Relaxed structures: Fm-3m NdTe(100) on P63/mmc V2AlC(10-10)

6 cells of NdTe(100) on 3 of V2AlC(10-10), with [011] along [1-210]; the film is strained by −2.6% and −3.6% in the plane and +0.6% along its normal. The learned potential PET-MAD placed the film on the substrate, for up to three pairs of terminations. DFT then relaxed up to 6 Å on each side of the interface, with the rest of the substrate held and the rest of the film rigid, and the same atoms of each slab alone.

The interface (30 Al, 30 C, 24 Nd, 24 Te and 60 V atoms), relaxed in r2SCAN+rVV10:
168
Lattice="8.6392 0 0 0 13.0966 0 0 0 38.4" pbc="T T F"
Al 0.002 9.816 6.721
Al 2.881 9.816 6.721
Al 5.761 9.816 6.721
V 1.446 7.647 7.534
V 4.325 7.647 7.534
V 7.205 7.647 7.534
V 1.446 11.99 7.536
V 4.326 11.99 7.536
V 7.205 11.99 7.536
C 0.004 0.123 8.047
C 2.884 0.123 8.047
C 5.763 0.123 8.047
C 0.003 6.417 8.049
C 2.883 6.417 8.049
C 5.763 6.417 8.049
V 1.443 1.114 8.987
V 4.323 1.114 8.987
V 7.203 1.114 8.987
V 1.443 5.427 8.99
V 4.323 5.427 8.99
V 7.203 5.427 8.99
Al 1.44 9.821 9.05
Al 4.32 9.821 9.05
Al 7.2 9.821 9.05
Al 0.003 3.272 9.789
Al 2.883 3.272 9.789
Al 5.763 3.272 9.789
V 0.002 7.655 9.798
V 2.882 7.655 9.798
V 5.762 7.655 9.798
V 0.003 11.988 9.801
V 2.883 11.988 9.801
V 5.763 11.988 9.801
C 1.441 0.045 10.637
C 4.321 0.045 10.637
C 7.2 0.045 10.637
C 1.441 6.504 10.638
C 4.321 6.504 10.638
C 7.2 6.504 10.638
V 0 1.147 11.481
V 2.88 1.147 11.481
V 5.76 1.147 11.481
V 0.001 5.403 11.48
V 2.881 5.403 11.48
V 5.761 5.403 11.48
Al 0 9.82 11.471
Al 2.88 9.82 11.471
Al 5.76 9.82 11.471
Al 1.441 3.274 12.277
Al 4.321 3.274 12.277
Al 7.2 3.274 12.277
V 1.44 7.665 12.265
V 4.32 7.665 12.265
V 7.2 7.665 12.265
V 1.441 11.982 12.264
V 4.321 11.982 12.264
V 7.201 11.982 12.264
C 0 0 13.11
C 2.88 0 13.11
C 5.76 0 13.11
C 0 6.548 13.11
C 2.88 6.548 13.11
C 5.76 6.548 13.11
V 1.44 1.116 13.946
V 4.326 1.104 13.973
V 7.193 1.104 13.973
V 1.44 5.441 13.957
V 4.329 5.448 13.98
V 7.19 5.447 13.98
Al 1.44 9.821 13.986
Al 4.332 9.822 13.976
Al 7.188 9.822 13.976
Al 0.006 3.275 14.649
Al 2.875 3.275 14.649
Al 5.76 3.273 14.702
V 2.892 11.946 14.738
V 8.627 11.946 14.738
V 2.894 7.696 14.753
V 5.76 7.688 14.793
V 8.626 7.696 14.753
V 5.76 11.958 14.78
C 1.44 6.602 15.585
C 4.334 6.6 15.642
C 7.186 6.6 15.642
C 1.44 13.061 15.565
C 4.335 13.055 15.63
C 7.185 13.055 15.63
V 0.007 1.077 16.413
V 2.873 1.077 16.413
V 0.005 5.474 16.405
V 2.875 5.473 16.405
V 5.76 1.108 16.535
V 5.76 5.438 16.506
Al 2.896 9.813 16.547
Al 8.624 9.813 16.547
Al 5.76 9.824 16.606
Al 1.44 3.259 16.927
Al 4.189 3.274 16.947
Al 7.331 3.274 16.947
V 1.44 7.643 17.236
V 1.44 11.981 17.169
V 4.31 7.622 17.349
V 7.21 7.622 17.349
V 4.306 12 17.284
V 7.214 12 17.284
C 0.044 6.607 18.225
C 2.837 6.607 18.225
C 0.044 12.967 18.207
C 2.837 12.967 18.206
C 5.76 12.998 18.264
C 5.76 6.653 18.362
V 1.44 1.276 18.588
V 1.44 5.166 18.579
Al 5.76 3.205 18.905
V 4.266 5.429 18.885
V 7.254 5.429 18.885
V 4.245 1.022 18.982
V 7.276 1.022 18.982
Al 2.982 3.226 19.3
Al 8.538 3.226 19.3
Nd 1.441 11.739 20.127
Nd 5.761 11.377 20.163
Nd 1.441 7.446 20.3
Nd 5.761 7.228 20.999
Te 3.554 9.502 21.46
Te 7.968 9.502 21.46
Te 3.449 5.157 21.573
Te 8.074 5.157 21.572
Te 3.792 0.324 21.659
Te 7.73 0.324 21.659
Nd 5.761 2.903 21.729
Nd 1.442 2.451 21.784
Nd 3.601 0.663 24.722
Nd 7.925 0.662 24.722
Nd 3.6 5.015 24.677
Nd 7.926 5.015 24.677
Te 5.763 7.221 24.707
Nd 3.596 9.401 24.67
Nd 7.929 9.401 24.67
Te 1.443 7.213 24.826
Te 1.443 11.57 24.845
Te 1.443 2.841 24.931
Te 5.763 2.842 24.903
Te 5.763 11.564 24.89
Te 3.604 0.65 27.86
Te 7.923 0.65 27.86
Te 3.604 5.015 27.86
Te 7.923 5.015 27.86
Te 3.604 9.381 27.86
Te 7.923 9.381 27.86
Nd 1.442 2.832 28.119
Nd 5.762 2.832 28.119
Nd 1.442 7.197 28.119
Nd 5.762 7.197 28.119
Nd 1.442 11.563 28.119
Nd 5.762 11.563 28.119
Nd 3.6 0.653 30.969
Nd 7.92 0.653 30.969
Nd 3.6 5.019 30.969
Nd 7.92 5.019 30.969
Nd 3.6 9.384 30.969
Nd 7.92 9.384 30.969
Te 1.44 2.835 31.544
Te 5.759 2.835 31.544
Te 1.44 7.201 31.544
Te 5.759 7.201 31.544
Te 1.44 11.566 31.544
Te 5.759 11.566 31.544

The strained slab of Fm-3m NdTe(100) alone (24 Nd and 24 Te atoms), relaxed in r2SCAN+rVV10:
48
Lattice="8.6392 0 0 0 13.0966 0 0 0 24" pbc="T T F"
Te 3.608 0.723 6.729
Te 7.928 0.723 6.729
Te 3.608 5.089 6.728
Te 7.928 5.089 6.728
Te 3.608 9.454 6.729
Te 7.928 9.454 6.729
Nd 1.448 2.906 7.496
Nd 5.768 2.906 7.496
Nd 1.448 7.271 7.496
Nd 5.768 7.271 7.496
Nd 1.448 11.637 7.496
Nd 5.768 11.637 7.496
Nd 3.608 0.723 9.967
Nd 7.927 0.723 9.967
Nd 3.608 5.088 9.966
Nd 7.927 5.088 9.966
Nd 3.608 9.454 9.967
Nd 7.927 9.454 9.967
Te 1.448 2.906 10.617
Te 5.767 2.906 10.617
Te 1.448 7.271 10.617
Te 5.767 7.271 10.617
Te 1.448 11.637 10.617
Te 5.767 11.637 10.617
Te 3.609 0.72 13.52
Te 7.928 0.72 13.52
Te 3.609 5.086 13.52
Te 7.928 5.086 13.52
Te 3.609 9.451 13.52
Te 7.928 9.451 13.52
Nd 1.447 2.903 13.779
Nd 5.767 2.903 13.779
Nd 1.447 7.268 13.779
Nd 5.767 7.268 13.779
Nd 1.447 11.634 13.779
Nd 5.767 11.634 13.779
Nd 3.605 0.724 16.629
Nd 7.925 0.724 16.629
Nd 3.605 5.089 16.629
Nd 7.925 5.089 16.629
Nd 3.605 9.455 16.629
Nd 7.925 9.455 16.629
Te 1.445 2.906 17.203
Te 5.764 2.906 17.203
Te 1.445 7.271 17.203
Te 5.764 7.271 17.203
Te 1.445 11.637 17.203
Te 5.764 11.637 17.203
